Relaxed structures from a DFT study of interstitial H in amorphous In-Ga oxide (In:Ga = 2:1)

They can include metastable forms and reference structures, such as a clean host or a free molecule. Learned potentials proposed many of the starting structures, and made any amorphous part.

A periodic cell (Ga24In48O108), relaxed in r2SCAN:
180
Lattice="13.2038 0 0 0 13.2038 0 0 0 13.2038" pbc="T T T"
In 4.12 5.511 0.001
In 7.097 8.875 0
O 10.961 3.123 0.058
O 0.034 5.78 0.139
In 7.207 12.553 0.136
In 2.389 1.447 0.207
In 5.441 2.434 0.295
In 7.722 5.344 0.277
O 12.053 0.385 0.382
Ga 4.647 10.813 0.605
O 5.799 4.394 0.729
O 10.064 5.603 0.655
O 2.851 10.346 0.72
In 10.239 7.677 0.825
Ga 12.293 2.129 0.864
In 12.356 10.256 0.879
O 8.425 3.388 1.202
Ga 2.848 8.568 1.239
Ga 1.896 11.843 1.241
In 10.209 12.712 1.158
O 12.108 8.272 1.376
O 6.338 1.002 1.54
O 3.577 2.624 1.474
O 6.793 6.391 1.913
O 8.284 12.011 1.927
In 0.049 6.574 1.999
O 2.681 0.074 2.109
O 3.791 5.319 2.065
In 10.166 4.226 2.23
O 7.192 9.164 2.178
O 0.58 11.107 2.264
O 1.48 8.069 2.436
O 5.037 11.184 2.381
O 11.048 11.163 2.354
O 9.836 0.973 2.623
O 11.94 2.713 2.615
O 4.105 8.383 2.58
Ga 5.675 5.1 2.667
In 7.934 1.875 2.779
Ga 2.801 3.778 2.765
O 9.585 8.252 2.768
In 8.97 10.34 2.845
In 4.978 13.182 2.818
O 11.753 5.478 2.958
Ga 7.896 7.398 3.005
O 1.447 5.24 3.167
O 1.449 2.55 3.331
O 6.664 3.713 3.528
O 8.857 5.756 3.507
In 3.116 6.766 3.562
In 5.56 9.516 3.654
In 12.514 12.031 3.687
Ga 2.205 0.953 3.764
Ga 10.825 1.784 3.989
O 9.401 3.104 3.953
O 6.549 0.735 4.15
In 13.162 3.962 4.12
In 0.892 9.201 4.133
O 4.996 6.062 4.165
O 3.829 3.598 4.336
O 3.901 0.728 4.447
In 10.645 6.511 4.551
O 7.077 8.074 4.574
O 12.344 7.938 4.818
O 9.735 10.456 4.833
O 0.998 13.146 4.766
O 11.341 0.074 4.856
In 5.529 2.452 4.871
Ga 8.174 4.441 4.867
O 6.763 10.984 4.862
O 2.474 10.253 5.046
O 12.696 10.474 4.956
O 2.007 7.596 5.163
O 12.014 2.553 5.331
O 12.188 5.31 5.517
Ga 11.24 9.351 5.523
Ga 6.985 12.713 5.538
Ga 5.758 6.907 5.593
O 4.79 8.535 5.598
O 8.591 0.395 5.868
O 9.601 5.127 5.891
In 7.999 9.502 5.863
O 7.402 3.022 5.992
O 9.836 8.017 5.997
O 1.356 4.504 6.106
O 7.137 5.743 6.092
In 0.461 6.582 6.185
In 2.34 11.985 6.23
In 3.376 4.255 6.251
Ga 3.154 8.961 6.349
In 10.059 12.165 6.311
In 12.765 0.777 6.408
In 11.096 3.983 6.84
O 4.827 2.808 6.862
O 4.651 5.787 6.903
O 6.045 13.137 7.129
Ga 8.359 1.85 7.174
O 11.192 10.306 7.154
O 8.472 11.09 7.225
O 3.074 0.401 7.373
In 8.812 6.581 7.397
O 3.238 10.508 7.487
O 0.703 12.349 7.511
O 10.125 2.31 7.568
Ga 4.707 1.102 7.688
O 0.652 1.937 7.728
In 6.273 4.433 7.679
O 2.549 7.836 7.749
O 7.689 8.462 7.705
O 11.351 13.032 7.785
Ga 0.978 3.732 7.859
O 13.051 7.329 7.979
O 12.611 4.469 8.259
O 10.111 5.154 8.379
O 2.649 4.27 8.473
In 9.691 9.569 8.452
O 7.496 3.04 8.609
O 8.382 0.561 8.659
In 3.755 6.344 8.738
In 12.479 11.305 8.658
In 7.233 11.957 8.767
O 7.443 5.793 8.879
In 1.605 0.472 8.996
O 5.716 10.455 9.02
Ga 1.188 8.049 9.089
O 10.047 7.681 9.219
Ga 3.9 10.688 9.153
In 10.46 1.157 9.329
In 11.749 6.149 9.272
Ga 6.77 8.906 9.317
O 4.866 1.647 9.474
O 5.243 7.691 9.577
O 0.63 9.762 9.569
O 5.054 4.841 9.652
In 8.842 4.422 9.849
O 8.255 10.332 9.799
O 11.098 10.301 9.91
O 3.127 12.318 9.939
In 7.18 1.647 10.119
O 2.433 7.064 10.25
O 1.826 2.088 10.348
In 3.613 3.318 10.268
O 0.157 12.406 10.412
Ga 6.385 6.174 10.493
O 9.302 2.531 10.606
O 13.03 7.205 10.618
O 6.573 12.865 10.588
O 7.526 7.874 10.715
O 3.266 9.881 10.687
O 10.388 12.797 10.674
O 12.105 1.556 10.785
O 13.046 4.441 11.007
O 10.286 5.793 11.004
Ga 9.325 7.459 11.021
In 4.611 0.058 11.078
In 12.295 9.076 11.093
Ga 0.277 2.672 11.186
In 1.629 11.101 11.238
O 7.566 4.976 11.446
In 4.066 8.148 11.416
In 9.574 10.983 11.361
In 1.279 5.961 11.678
Ga 11.953 13.035 11.667
O 2.875 4.554 11.862
O 10.433 8.625 12.036
O 3.994 1.798 12.073
O 6.936 2.08 12.12
O 5.41 6.652 12.073
In 11.541 4.957 12.441
O 0.438 9.876 12.473
In 9.022 2.345 12.655
O 7.973 10.683 12.671
O 11.19 11.377 12.722
O 1.861 12.66 12.799
O 8.969 0.327 12.925
O 5.141 9.313 12.928
O 5.1 12.386 13.005
O 0.635 2.496 13.085
O 2.817 7.333 13.073
O 8.407 7.352 13.053

A periodic cell (Ga24HIn48O108, charge +1), relaxed in r2SCAN:
181
Lattice="13.2038 0 0 0 13.2038 0 0 0 13.2038" pbc="T T T"
O 12.059 0.421 0.055
In 2.361 1.494 0.059
O 10.99 3.018 0.068
In 4.069 5.523 0.062
O 0.05 5.634 0.124
In 7.259 9.075 0.077
O 8.405 7.448 0.238
In 5.454 2.464 0.343
O 8.881 0.582 0.38
In 7.634 5.426 0.351
O 9.868 5.413 0.528
Ga 4.693 10.853 0.554
O 2.903 10.36 0.723
O 5.775 4.422 0.797
In 12.421 10.159 0.862
Ga 12.297 2.018 1.004
In 10.299 7.406 1.131
O 12.172 8.158 1.085
In 10.474 12.636 1.102
O 8.312 3.282 1.23
Ga 1.896 11.866 1.172
O 3.521 2.704 1.307
Ga 2.823 8.612 1.309
O 6.164 0.899 1.54
In 0.073 6.524 1.947
O 2.687 0.117 2.037
O 6.636 6.497 2.045
O 3.77 5.34 2.143
O 0.573 11.152 2.183
In 10.046 4.163 2.252
O 7.297 9.347 2.283
O 11.024 10.933 2.277
O 5.087 11.16 2.338
In 8.072 1.281 2.4
O 11.828 0.62 2.501
O 1.433 8.08 2.488
O 11.934 3.143 2.605
O 11.401 5.961 2.624
O 4.085 8.356 2.645
Ga 2.816 3.707 2.693
O 8.876 12.544 2.691
Ga 5.588 5.163 2.764
In 9.033 10.466 2.926
In 4.812 13.116 2.86
Ga 7.855 7.478 3.005
O 9.583 8.217 2.982
O 1.427 5.191 3.113
O 1.464 2.468 3.246
O 8.812 5.637 3.463
O 9.458 2.331 3.599
In 2.985 6.799 3.603
In 12.446 12.095 3.611
Ga 2.096 0.834 3.741
O 6.657 3.959 3.671
In 5.512 9.534 3.683
Ga 11.151 1.666 3.903
O 6.374 0.63 4.194
O 3.883 3.243 4.2
In 0.12 3.851 4.161
In 0.808 9.165 4.247
O 4.716 5.879 4.433
In 10.579 6.567 4.482
O 3.602 0.143 4.583
O 6.982 8.022 4.597
O 12.549 10.474 4.838
O 0.848 13.153 4.771
In 5.776 2.507 4.858
Ga 8.03 4.607 4.913
O 12.291 7.913 4.942
O 9.658 10.415 4.933
O 11.228 0.01 5.025
H 8.723 0.789 5.046
O 6.656 10.913 4.968
O 2.372 10.234 5.105
O 12.18 5.24 5.247
O 12.125 2.483 5.327
O 1.909 7.53 5.257
Ga 11.186 9.33 5.539
O 4.723 8.55 5.605
Ga 6.747 12.632 5.589
Ga 5.666 6.932 5.66
O 9.597 5.099 5.842
O 8.473 0.329 5.867
O 7.612 2.968 5.878
In 3.57 4.403 5.921
In 7.947 9.45 5.917
O 1.52 4.437 6.012
O 9.755 7.979 6.028
In 2.456 12.126 6.13
O 7.085 5.768 6.178
In 0.343 6.468 6.24
Ga 3.122 9.039 6.398
In 10.079 12.078 6.365
In 12.739 0.712 6.466
O 4.932 2.923 6.8
In 11.133 3.969 6.751
O 4.632 5.852 7.026
Ga 8.383 1.991 7.249
O 11.192 10.26 7.173
O 5.977 13.151 7.191
O 8.446 11.11 7.277
O 3.021 0.594 7.397
In 8.859 6.582 7.45
O 3.355 10.647 7.422
O 10.181 2.288 7.536
O 0.748 12.358 7.473
Ga 4.676 1.224 7.659
O 0.53 1.989 7.812
Ga 1.091 3.724 7.778
In 6.192 4.55 7.842
O 7.692 8.476 7.794
O 12.78 4.729 7.902
O 2.643 7.976 7.863
O 11.319 12.959 7.884
O 13.071 7.418 7.99
O 10.187 5.094 8.37
In 9.683 9.59 8.496
O 8.32 0.621 8.62
O 7.506 3.132 8.58
O 2.623 4.319 8.601
In 12.553 11.247 8.601
In 3.705 6.356 8.827
In 7.232 11.954 8.809
In 1.553 0.506 8.997
O 7.499 5.842 8.97
Ga 1.213 8.092 9.107
O 5.74 10.456 9.089
Ga 3.913 10.686 9.13
O 10.069 7.663 9.162
In 10.408 1.114 9.327
In 11.821 6.121 9.259
Ga 6.783 8.894 9.419
O 4.923 1.711 9.456
O 0.648 9.789 9.583
O 5.064 4.86 9.733
O 5.29 7.674 9.678
In 8.887 4.481 9.904
O 8.252 10.337 9.895
O 11.124 10.353 9.9
O 3.101 12.326 9.875
In 7.12 1.736 10.082
In 3.564 3.347 10.316
O 2.418 7.107 10.317
O 0.144 12.404 10.355
O 1.819 2.033 10.467
O 12.092 1.562 10.579
O 9.22 2.534 10.601
Ga 6.392 6.185 10.599
O 13.007 7.218 10.634
O 6.575 12.904 10.617
O 3.302 9.893 10.682
O 12.962 4.43 10.9
O 7.588 7.873 10.863
O 10.178 12.892 10.872
In 4.513 0.098 11.009
O 10.314 5.802 10.997
Ga 9.408 7.48 10.96
In 12.28 9.087 11.13
Ga 0.207 2.659 11.185
In 1.638 11.105 11.201
In 9.642 10.879 11.425
O 7.545 4.924 11.52
In 4.099 8.184 11.5
Ga 11.947 13.064 11.515
In 1.231 5.943 11.652
O 2.836 4.583 11.899
O 4.063 1.87 12.024
O 10.345 8.698 11.982
O 6.951 1.838 12.174
O 5.4 6.631 12.155
O 0.505 9.857 12.439
In 11.518 4.875 12.467
In 9.053 2.436 12.657
O 11.252 11.303 12.714
O 1.937 12.67 12.72
In 7.132 12.86 12.783
O 5.298 9.386 12.886
O 8.104 10.98 12.921
O 5.052 12.4 12.87
O 0.568 2.496 13.087
O 2.839 7.376 13.146

A periodic cell (Ga24HIn48O108, charge +1), relaxed in HSE06:
181
Lattice="13.2038 0 0 0 13.2038 0 0 0 13.2038" pbc="T T T"
O 11.984 0.467 0.016
O 10.981 3.057 0.034
In 2.35 1.493 0.075
In 4.077 5.536 0.085
O 0.065 5.649 0.104
O 8.864 0.568 0.331
In 5.436 2.465 0.347
In 7.65 5.415 0.425
O 9.87 5.446 0.542
O 8.335 7.524 0.605
Ga 4.758 10.844 0.585
O 2.951 10.365 0.734
O 5.768 4.417 0.791
In 12.41 10.163 0.826
Ga 12.278 2.034 0.967
O 12.164 8.168 1.053
In 10.47 12.64 1.08
O 8.328 3.27 1.199
Ga 1.924 11.863 1.151
O 3.485 2.731 1.293
In 10.325 7.379 1.255
Ga 2.84 8.629 1.345
O 6.12 0.975 1.619
In 0.101 6.538 1.918
O 2.679 0.126 2.031
O 6.649 6.416 2.129
O 0.546 11.193 2.1
In 10.065 4.114 2.232
O 3.771 5.342 2.159
O 10.991 10.923 2.224
O 7.276 9.491 2.281
In 8.063 1.273 2.354
O 5.043 11.183 2.38
O 11.838 0.587 2.482
O 1.433 8.083 2.506
O 11.931 3.118 2.565
O 11.461 5.993 2.629
O 8.865 12.555 2.633
Ga 2.806 3.7 2.709
O 4.078 8.371 2.695
Ga 5.56 5.134 2.821
Ga 7.747 7.706 2.79
In 9.026 10.507 2.927
In 4.797 13.133 2.894
O 1.418 5.163 3.096
O 9.543 8.168 3.07
O 1.468 2.457 3.288
O 8.961 5.4 3.48
O 9.456 2.24 3.563
In 2.974 6.789 3.606
In 12.449 12.061 3.578
Ga 2.059 0.801 3.737
O 6.645 3.955 3.708
In 5.494 9.577 3.722
Ga 11.139 1.599 3.89
In 0.09 3.829 4.131
O 3.905 3.255 4.199
O 6.315 0.615 4.259
In 0.789 9.079 4.32
O 4.682 5.88 4.463
In 10.542 6.54 4.478
O 6.953 8.05 4.542
O 3.547 0.096 4.584
O 12.502 10.396 4.725
O 0.821 13.114 4.763
In 5.793 2.51 4.88
Ga 8.059 4.597 4.925
O 9.631 10.428 4.923
O 12.251 7.864 5.014
O 6.623 10.913 5.029
O 11.238 13.167 5.008
H 8.692 0.798 5.051
O 12.16 5.188 5.238
O 2.306 10.195 5.19
O 12.1 2.451 5.296
O 1.875 7.453 5.251
Ga 11.146 9.315 5.522
Ga 5.681 6.943 5.635
O 4.726 8.554 5.628
Ga 6.734 12.63 5.631
O 8.465 0.327 5.869
O 7.643 2.967 5.878
In 3.587 4.412 5.914
O 9.585 5.166 5.937
In 7.936 9.43 5.898
O 1.545 4.428 6.023
O 9.719 8.018 6.051
In 2.454 12.122 6.144
O 7.078 5.776 6.176
In 0.323 6.405 6.234
In 12.74 0.701 6.445
In 10.071 12.078 6.35
Ga 3.163 9.073 6.45
O 4.941 2.924 6.805
In 11.117 3.968 6.755
O 4.638 5.845 7.046
O 11.202 10.277 7.14
O 5.982 13.156 7.236
Ga 8.38 2.007 7.265
O 8.45 11.109 7.269
O 3.039 0.577 7.416
O 3.406 10.684 7.437
O 10.175 2.298 7.541
In 8.875 6.589 7.472
O 0.752 12.356 7.473
Ga 4.679 1.236 7.683
O 0.561 1.965 7.77
Ga 1.112 3.703 7.765
O 7.68 8.478 7.8
In 6.202 4.586 7.853
O 12.775 4.666 7.891
O 2.682 7.997 7.882
O 11.32 12.965 7.858
O 13.132 7.324 8.012
O 10.206 5.081 8.423
In 9.688 9.599 8.447
O 8.313 0.642 8.627
O 7.492 3.156 8.585
O 2.609 4.331 8.634
In 12.555 11.254 8.585
In 3.716 6.361 8.838
In 7.242 11.957 8.799
In 1.563 0.508 8.985
O 7.514 5.87 9.015
O 10.071 7.673 9.107
Ga 1.235 8.091 9.095
O 5.755 10.466 9.127
Ga 3.934 10.713 9.154
In 10.409 1.122 9.306
In 11.873 6.052 9.27
Ga 6.794 8.905 9.418
O 4.912 1.735 9.478
O 0.643 9.777 9.557
O 5.069 4.873 9.746
O 5.333 7.676 9.721
In 8.887 4.498 9.934
O 8.275 10.338 9.861
O 11.143 10.328 9.859
O 3.12 12.336 9.9
In 7.104 1.752 10.073
In 3.549 3.356 10.323
O 2.424 7.11 10.319
O 0.152 12.405 10.341
O 1.806 2.051 10.434
O 12.091 1.562 10.546
O 9.196 2.546 10.598
Ga 6.364 6.163 10.631
O 12.996 7.202 10.643
O 6.56 12.919 10.585
O 3.291 9.89 10.675
O 10.195 12.885 10.817
O 12.953 4.436 10.902
Ga 9.465 7.497 10.877
In 4.514 0.11 11.04
O 10.326 5.821 10.997
O 7.639 7.951 10.972
In 12.29 9.075 11.105
Ga 0.196 2.66 11.163
In 1.634 11.109 11.187
In 9.691 10.886 11.369
In 4.092 8.204 11.525
Ga 11.945 13.068 11.49
O 7.575 4.998 11.569
In 1.237 5.93 11.631
O 2.86 4.614 11.898
O 10.326 8.717 11.94
O 4.041 1.865 12.04
O 6.927 1.832 12.163
O 5.389 6.652 12.17
O 0.492 9.867 12.404
In 11.517 4.92 12.478
In 9.052 2.429 12.641
O 11.271 11.329 12.679
O 1.964 12.673 12.707
In 7.166 12.84 12.694
O 8.128 10.973 12.81
O 5.347 9.401 12.871
O 5.116 12.39 12.881
In 7.339 9.049 12.974
O 0.56 2.471 13.057
O 2.872 7.402 13.179

A periodic cell (Ga24HIn48O108, charge +1), relaxed in r2SCAN:
181
Lattice="13.2038 0 0 0 13.2038 0 0 0 13.2038" pbc="T T T"
O 12.048 0.175 0.03
In 4.078 5.546 0.038
O 8.262 7.365 0.047
In 2.381 1.494 0.107
O 10.528 10.839 0.052
O 0.129 5.665 0.177
In 7.779 5.323 0.258
In 5.435 2.534 0.377
O 8.835 0.662 0.545
Ga 4.684 10.914 0.534
H 8.102 10.92 0.482
O 10.14 5.609 0.62
In 6.494 8.205 0.578
O 2.873 10.407 0.683
O 5.808 4.494 0.782
In 10.178 7.705 0.779
Ga 12.254 1.882 0.95
In 12.34 10.194 0.985
O 8.416 3.521 1.091
O 12.116 8.182 1.215
Ga 2.847 8.654 1.242
Ga 1.856 11.886 1.186
In 10.389 12.59 1.202
O 3.503 2.765 1.338
O 6.159 0.954 1.569
O 2.621 0.171 2.039
In 0.044 6.591 1.976
O 3.783 5.394 2.108
O 6.647 6.581 2.051
In 10.115 4.192 2.219
O 7.256 9.276 2.314
O 0.619 11.105 2.27
O 5.071 11.193 2.329
O 1.493 8.13 2.446
O 11.764 0.556 2.469
O 11.917 3.02 2.514
O 4.22 8.366 2.479
O 11.125 10.972 2.543
O 8.676 12.267 2.55
In 8.023 1.053 2.667
Ga 2.772 3.793 2.716
Ga 5.597 5.181 2.73
O 9.635 8.196 2.825
In 4.762 13.142 2.858
O 11.712 5.593 2.962
In 9.135 10.303 2.984
Ga 7.967 7.388 3.125
O 1.469 5.282 3.175
O 1.418 2.591 3.292
O 9.441 2.345 3.456
O 8.853 5.68 3.458
In 3.051 6.879 3.549
O 6.676 3.976 3.616
Ga 2.072 0.962 3.75
In 5.555 9.591 3.709
In 12.495 12.119 3.707
Ga 11.116 1.668 3.877
In 13.127 4.031 4.029
O 6.372 0.626 4.176
O 3.898 3.321 4.177
In 0.885 9.315 4.152
O 4.761 5.939 4.388
O 3.599 0.287 4.562
In 10.691 6.513 4.559
O 7.071 8.025 4.647
O 0.866 0.017 4.772
In 5.764 2.526 4.825
Ga 8.062 4.563 4.884
O 12.377 7.969 4.86
O 11.243 0.051 5.037
O 2.517 10.33 4.995
O 9.711 10.388 4.998
O 12.681 10.536 5.014
O 6.682 10.935 5.011
O 2.011 7.697 5.189
O 12.086 2.551 5.257
O 12.26 5.302 5.522
Ga 5.726 6.941 5.649
O 4.772 8.57 5.559
Ga 11.279 9.348 5.587
Ga 6.85 12.672 5.622
O 9.65 4.986 5.764
O 8.469 0.31 5.907
O 7.563 2.978 5.865
In 3.582 4.449 5.901
O 9.838 7.924 5.999
In 7.971 9.478 5.959
O 1.57 4.631 6.121
O 7.135 5.753 6.126
In 2.459 12.162 6.098
In 0.5 6.61 6.181
Ga 3.157 9.071 6.336
In 10.015 12.155 6.371
In 12.727 0.77 6.457
O 4.907 2.931 6.777
In 11.155 3.926 6.809
O 4.695 5.864 7.003
Ga 8.39 1.828 7.115
O 11.216 10.228 7.237
O 5.974 13.147 7.214
O 3.068 0.559 7.381
In 8.872 6.568 7.405
O 3.308 10.645 7.41
O 8.488 11.055 7.359
O 0.746 12.379 7.45
O 10.154 2.245 7.536
Ga 4.699 1.235 7.65
O 0.662 2.004 7.685
Ga 1.112 3.783 7.795
In 6.235 4.491 7.779
O 2.653 7.972 7.803
O 7.704 8.449 7.786
O 11.321 12.961 7.895
O 13.146 7.306 8.014
O 12.698 4.472 8.171
O 10.163 5.118 8.324
O 7.511 3.035 8.514
In 9.695 9.594 8.546
O 2.647 4.355 8.646
In 12.548 11.262 8.585
O 8.335 0.549 8.684
In 3.713 6.34 8.788
In 7.204 11.946 8.83
In 1.585 0.532 8.934
O 7.505 5.774 8.887
O 10.144 7.659 9.146
Ga 1.247 8.106 9.077
O 5.719 10.438 9.078
Ga 3.891 10.718 9.108
In 10.361 1.087 9.321
In 11.846 6.062 9.267
Ga 6.782 8.88 9.407
O 4.903 1.739 9.455
O 0.613 9.774 9.587
O 5.087 4.889 9.743
O 5.261 7.669 9.688
In 8.884 4.402 9.82
O 8.226 10.317 9.942
O 3.091 12.347 9.867
O 11.099 10.403 9.988
In 7.115 1.726 10.069
In 3.589 3.368 10.313
O 2.428 7.127 10.285
O 0.165 12.453 10.303
O 1.843 2.046 10.423
O 12.103 1.648 10.516
Ga 6.421 6.176 10.548
O 9.201 2.481 10.601
O 3.232 9.92 10.645
O 13.001 7.196 10.666
O 7.609 7.743 10.683
O 6.529 12.931 10.652
Ga 9.394 7.366 10.874
In 4.476 0.148 11.001
O 13.043 4.459 10.979
O 10.305 5.686 10.97
O 10.257 12.882 10.972
In 12.257 9.053 11.092
Ga 0.259 2.69 11.159
In 1.608 11.152 11.209
Ga 12.039 0.015 11.421
O 7.53 4.883 11.437
In 4.059 8.214 11.424
In 9.558 10.907 11.452
In 1.264 5.99 11.677
O 2.869 4.619 11.887
O 4.057 1.917 12.049
O 10.376 8.502 11.95
O 6.936 1.914 12.188
O 5.478 6.755 12.26
O 0.249 10.103 12.435
In 11.592 4.887 12.493
In 9.084 2.406 12.665
O 1.889 12.689 12.732
O 7.775 11.11 12.796
O 5.185 9.419 12.858
O 4.939 12.506 12.913
In 7.012 13.056 12.873
O 0.535 2.364 13.056
O 2.829 7.407 13.081
O 11.04 2.962 13.175

A periodic cell (Ga24HIn48O108, charge +1), relaxed in HSE06:
181
Lattice="13.2038 0 0 0 13.2038 0 0 0 13.2038" pbc="T T T"
O 12.016 0.202 0.006
In 2.376 1.485 0.117
In 4.084 5.57 0.052
O 0.123 5.71 0.145
O 8.258 7.355 0.08
In 7.756 5.332 0.239
In 5.419 2.535 0.384
O 8.827 0.671 0.532
H 8.121 10.969 0.464
O 10.176 5.616 0.613
In 6.506 8.209 0.6
Ga 4.689 10.919 0.551
O 2.883 10.411 0.718
O 5.802 4.492 0.784
In 10.184 7.691 0.778
Ga 12.232 1.888 0.923
In 12.336 10.19 0.965
O 8.435 3.564 1.062
O 12.105 8.193 1.248
Ga 1.853 11.888 1.175
In 10.382 12.589 1.178
O 3.49 2.763 1.337
Ga 2.845 8.662 1.274
O 6.142 0.965 1.584
O 2.617 0.17 2.033
In 0.037 6.588 1.959
O 3.789 5.392 2.118
O 6.638 6.592 2.074
In 10.111 4.208 2.206
O 0.581 11.138 2.221
O 7.236 9.287 2.329
O 5.064 11.203 2.347
O 11.747 0.549 2.454
O 11.893 3.017 2.486
O 1.478 8.119 2.465
O 4.191 8.375 2.533
O 11.094 10.979 2.502
O 8.655 12.241 2.501
In 8.011 1.009 2.66
Ga 2.777 3.777 2.728
Ga 5.594 5.19 2.742
O 9.611 8.211 2.794
In 4.755 13.142 2.874
O 11.721 5.592 2.964
In 9.131 10.299 2.984
Ga 7.971 7.385 3.138
O 1.464 5.255 3.158
O 1.428 2.578 3.323
O 9.425 2.306 3.411
O 8.872 5.685 3.471
O 6.678 4.008 3.638
In 3.036 6.862 3.552
Ga 2.05 0.928 3.748
In 5.558 9.59 3.716
In 12.473 12.099 3.682
Ga 11.093 1.644 3.86
In 13.109 4.002 3.991
O 6.356 0.633 4.19
O 3.925 3.318 4.175
In 0.864 9.251 4.206
O 4.743 5.941 4.406
O 3.566 0.235 4.555
In 10.715 6.48 4.582
O 7.073 8.027 4.659
In 5.793 2.544 4.83
O 0.841 13.193 4.766
Ga 8.067 4.58 4.9
O 12.37 7.933 4.913
O 12.63 10.49 4.944
O 11.237 0.026 5.026
O 9.68 10.373 4.999
O 6.66 10.94 5.034
O 2.452 10.298 5.061
O 12.063 2.528 5.233
O 2.008 7.651 5.198
O 12.29 5.251 5.506
O 4.778 8.575 5.574
Ga 11.252 9.325 5.591
Ga 6.837 12.678 5.638
Ga 5.721 6.942 5.655
O 9.665 4.982 5.768
O 8.461 0.302 5.923
O 7.586 2.976 5.856
In 3.609 4.455 5.886
O 9.839 7.903 5.991
In 7.947 9.493 5.968
O 7.136 5.758 6.14
In 2.456 12.149 6.115
O 1.619 4.635 6.164
In 0.511 6.56 6.187
In 12.73 0.759 6.437
Ga 3.17 9.071 6.365
In 10.011 12.151 6.367
O 4.919 2.936 6.772
In 11.159 3.916 6.807
O 4.698 5.857 7.02
Ga 8.387 1.832 7.12
O 11.211 10.233 7.229
O 5.976 13.163 7.228
O 3.077 0.549 7.386
In 8.874 6.577 7.409
O 3.343 10.654 7.422
O 8.49 11.061 7.364
O 10.144 2.26 7.55
O 0.744 12.377 7.453
Ga 4.697 1.247 7.66
O 0.67 1.996 7.662
Ga 1.121 3.776 7.809
In 6.228 4.506 7.804
O 2.669 7.976 7.823
O 7.717 8.463 7.789
O 11.321 12.966 7.876
O 13.173 7.274 8.005
O 12.696 4.462 8.162
O 10.165 5.127 8.316
O 7.496 3.042 8.514
In 9.699 9.601 8.541
In 12.544 11.267 8.583
O 8.331 0.562 8.692
O 2.619 4.375 8.707
In 3.716 6.344 8.804
In 7.213 11.957 8.835
In 1.59 0.533 8.922
O 7.516 5.779 8.886
O 10.153 7.67 9.13
Ga 1.247 8.098 9.082
O 5.737 10.449 9.1
Ga 3.908 10.728 9.125
In 11.852 6.062 9.244
In 10.359 1.095 9.311
Ga 6.796 8.889 9.415
O 4.894 1.759 9.463
O 0.609 9.769 9.572
O 5.089 4.903 9.746
O 5.272 7.68 9.712
In 8.889 4.409 9.813
O 8.245 10.332 9.937
O 3.103 12.353 9.877
O 11.107 10.387 9.979
In 7.112 1.739 10.07
In 3.582 3.378 10.327
O 2.44 7.137 10.301
O 0.168 12.448 10.298
O 1.84 2.046 10.403
O 12.108 1.647 10.494
O 9.186 2.492 10.603
Ga 6.428 6.194 10.551
O 13.013 7.195 10.634
O 6.519 12.957 10.64
O 7.635 7.749 10.678
O 3.239 9.929 10.657
O 10.32 5.684 10.949
Ga 9.419 7.367 10.855
O 10.272 12.883 10.928
In 4.474 0.16 11.006
O 13.058 4.449 10.986
In 12.265 9.045 11.082
Ga 0.262 2.68 11.153
In 1.603 11.149 11.2
Ga 12.04 0.021 11.402
O 7.541 4.904 11.425
In 4.066 8.229 11.445
In 9.575 10.933 11.427
In 1.269 5.975 11.651
O 2.891 4.64 11.898
O 10.403 8.471 11.955
O 4.043 1.911 12.061
O 6.922 1.924 12.191
O 5.487 6.763 12.273
O 0.255 10.087 12.419
In 11.599 4.894 12.474
In 9.079 2.417 12.664
O 1.898 12.685 12.725
O 7.811 11.156 12.776
O 5.197 9.418 12.892
O 4.959 12.493 12.902
In 7.006 13.074 12.857
O 0.537 2.345 13.047
O 11.04 2.973 13.135
O 2.862 7.428 13.107
O 10.574 10.874 13.197
